Relaxed crystal structures

RbAg2VS4 (I-42m), relaxed in r2SCAN:
{"group": "I-42m", "cell": {"a": 6.684, "c": 8.625}, "sites": [["Rb", "2a", 0, 0, 0], ["Ag", "4d", 0, 0.5, 0.25], ["V", "2b", 0, 0, 0.5], ["S", "8i", 0.1851, 0.1851, 0.3524]]}

LiAg2VS4 (P-42m), relaxed in r2SCAN:
{"group": "P-42m", "cell": {"a": 5.885, "c": 6.072}, "sites": [["V", "1a", 0, 0, 0], ["Ag", "2e", 0.5, 0, 0], ["Li", "1c", 0, 0, 0.5], ["S", "4n", 0.2085, 0.2085, 0.2229]]}

NaAg2TiS4 (P-42m), relaxed in r2SCAN:
{"group": "P-42m", "cell": {"a": 6.027, "c": 5.408}, "sites": [["Ti", "1a", 0, 0, 0], ["Ag", "2e", 0.5, 0, 0], ["Na", "1b", 0.5, 0.5, 0.5], ["S", "4n", 0.2163, 0.2163, 0.2441]]}

LiAg2VS4 (I-4), relaxed in r2SCAN:
{"group": "I-4", "cell": {"a": 5.642, "c": 10.789}, "sites": [["Ag", "2a", 0, 0, 0], ["Ag", "2c", 0, 0.5, 0.25], ["Li", "2d", 0, 0.5, 0.75], ["V", "2b", 0, 0, 0.5], ["S", "8g", 0.2864, 0.2715, 0.116]]}

Ag2ZnGaS4 (I-4), relaxed in r2SCAN:
{"group": "I-4", "cell": {"a": 5.706, "c": 10.454}, "sites": [["Ag", "2a", 0, 0, 0], ["Ag", "2c", 0, 0.5, 0.25], ["Zn", "2d", 0, 0.5, 0.75], ["Ga", "2b", 0, 0, 0.5], ["S", "8g", 0.281, 0.254, 0.1237]]}

Ag2NiVS4 (P-42c), relaxed in r2SCAN:
{"group": "P-42c", "cell": {"a": 5.637, "c": 11.815}, "sites": [["V", "2a", 0, 0, 0.25], ["Ag", "2e", 0, 0, 0], ["Ag", "2b", 0.5, 0, 0.25], ["Ni", "2d", 0, 0.5, 0.25], ["S", "8n", 0.2115, 0.2515, 0.3555]]}

LiAg2VS4 (P-42m), relaxed in r2SCAN:
{"group": "P-42m", "cell": {"a": 5.766, "c": 5.284}, "sites": [["V", "1a", 0, 0, 0], ["Ag", "2e", 0.5, 0, 0], ["Li", "1b", 0.5, 0.5, 0.5], ["S", "4n", 0.2104, 0.2104, 0.2614]]}
